Relaxed structures from a DFT study of N on C's site next to interstitial F in SiC (P63mc); 4H polytype, on the quasi-cubic site of C

They can include metastable forms, forms that only their symmetry keeps from distorting, and reference structures, such as a clean host or a free molecule. Many lattices were held, and may come from another functional. Learned potentials proposed many of the starting structures, and made any amorphous part.

A supercell with the defect (79 C, 1 F, 1 N and 80 Si atoms, charge +1, net moment 1 μB), relaxed in HSE06:
161
Lattice="-6.1558 10.6622 0 7.6948 -2.6655 -10.0772 -12.3116 -5.3311 0" pbc="T T T"
Si -6.154 -5.328 -10.074
Si -7.692 -2.666 -10.073
Si 4.614 -2.639 -10.04
Si -9.219 -0.002 -10.04
Si -1.559 2.646 -10.04
Si 1.56 2.65 -10.039
Si -10.766 2.68 -10.04
Si -3.105 5.324 -10.04
Si 0 5.331 -10.024
C -6.152 -5.326 -8.182
C -3.077 -5.335 -8.204
C -7.691 -2.665 -8.182
C -4.621 -2.661 -8.206
C -1.527 -2.658 -8.202
C 1.569 -2.656 -8.239
C 4.623 -2.654 -8.163
C -9.227 -0.002 -8.161
C -6.158 0 -8.192
C -3.103 0.019 -8.244
C 0.024 0.022 -8.239
C 3.082 0.002 -8.192
C -10.77 2.676 -8.161
C -7.696 2.663 -8.191
C -4.622 2.663 -8.19
C -1.547 2.662 -8.163
C 1.551 2.666 -8.163
C -6.154 5.3 -8.244
C -3.087 5.327 -8.163
C -0.002 5.332 -8.15
Si 0.061 -3.592 -7.682
Si -1.542 -0.815 -7.683
Si -6.153 -3.551 -7.557
Si -3.099 -3.565 -7.618
Si -4.618 -0.885 -7.579
Si 1.54 -0.888 -7.58
Si -6.16 1.775 -7.561
Si -3.09 1.776 -7.557
Si 0.005 1.781 -7.554
Si -7.694 4.44 -7.577
Si -4.625 4.433 -7.557
Si -3.073 7.112 -7.555
Si -4.616 -6.213 -7.548
Si -7.69 -0.891 -7.548
Si 4.619 -0.879 -7.547
Si -9.231 1.778 -7.547
Si 3.086 1.774 -7.547
Si -1.545 4.441 -7.536
Si 1.544 4.443 -7.536
Si 0.003 7.114 -7.536
C -1.552 -0.798 -5.841
C -6.087 7.053 -5.84
C -7.693 -6.212 -5.655
C -9.229 -3.558 -5.656
C -6.137 -3.546 -5.659
C -3.059 -3.542 -5.697
C -7.692 -0.891 -5.657
C -4.615 -0.886 -5.678
C 1.528 -0.894 -5.677
C -9.233 1.779 -5.656
C -6.159 1.776 -5.666
C -3.086 1.773 -5.658
C 0.003 1.778 -5.657
C -7.695 4.444 -5.677
C -4.626 4.439 -5.658
C -10.76 4.46 -5.653
C -3.077 7.112 -5.658
Si -1.472 -2.624 -5.611
C -10.773 -0.889 -5.648
C -12.311 1.783 -5.648
C -1.546 4.441 -5.647
Si -3.074 -0.01 -5.073
Si -0.009 0.001 -5.062
Si -6.165 5.341 -5.073
Si -4.623 7.99 -5.062
Si -6.15 -5.323 -5.038
Si -10.769 -2.667 -5.036
Si -7.688 -2.667 -5.04
Si -4.597 -2.649 -5.047
Si -12.313 0.002 -5.033
Si -9.232 0.001 -5.039
Si -6.155 0.001 -5.047
Si 3.072 -0.003 -5.04
Si -13.851 2.671 -5.036
Si -10.769 2.674 -5.038
Si -7.694 2.666 -5.046
Si -4.62 2.665 -5.044
Si -1.542 2.662 -5.036
Si -9.211 5.343 -5.044
Si -3.085 5.333 -5.036
F -0.899 -2.29 -4.117
C -9.248 -5.341 -3.151
C -7.693 -2.672 -3.153
C -9.233 -0.001 -3.153
C -6.148 -0.003 -3.156
C -3.049 -0.046 -3.157
C -13.866 2.665 -3.151
C -10.777 2.671 -3.152
C -7.694 2.673 -3.156
C -4.614 2.667 -3.158
C -12.313 5.332 -3.152
C -6.182 5.378 -3.157
C -10.779 -2.677 -3.149
C -4.598 -2.672 -3.145
C -12.317 -0.002 -3.147
C -0.027 -0.03 -3.136
C -1.544 2.657 -3.147
C -3.089 5.332 -3.146
C -9.23 5.352 -3.143
C -4.658 7.988 -3.136
Si -10.784 -4.453 -2.517
Si -7.703 -4.453 -2.529
Si -12.315 -1.78 -2.522
Si -9.236 -1.781 -2.529
Si -6.16 -1.78 -2.526
Si -13.857 0.889 -2.521
Si -10.774 0.888 -2.529
Si -7.692 0.889 -2.532
Si -4.607 0.886 -2.532
Si -1.536 0.886 -2.504
Si -15.406 3.547 -2.516
Si -12.324 3.556 -2.529
Si -9.238 3.553 -2.525
Si -6.154 3.563 -2.532
Si -3.076 3.555 -2.519
Si -10.783 6.215 -2.506
Si -4.619 6.223 -2.504
Si -3.16 -1.758 -2.391
Si -7.719 6.139 -2.39
N -7.812 7.928 -2.38
Si -6.156 8.886 -2.401
C -10.774 -4.445 -0.622
C -12.312 -1.778 -0.628
C -9.234 -1.778 -0.636
C -6.157 -1.781 -0.635
C -13.853 0.89 -0.627
C -10.774 0.889 -0.636
C -7.688 0.892 -0.639
C -4.602 0.896 -0.641
C -1.536 0.886 -0.607
C -15.393 3.55 -0.62
C -12.323 3.558 -0.641
C -9.236 3.556 -0.634
C -6.141 3.563 -0.641
C -3.072 3.557 -0.623
C -13.855 6.207 -0.641
C -10.772 6.22 -0.61
C -4.619 6.222 -0.607
C -7.694 6.179 -0.522
C -9.269 8.906 -0.523
C -6.131 8.9 -0.534
Si -10.774 -2.668 -0.017
Si -7.7 -2.685 -0.038
Si -12.316 0 -0.019
Si -9.233 0.001 -0.032
Si -6.14 0.006 -0.036
Si -13.854 2.665 -0.006
Si -10.79 2.671 -0.038
Si -7.681 2.676 -0.036
Si -4.609 2.669 -0.008
Si -15.393 5.326 -0.005
Si -12.321 5.326 -0.005
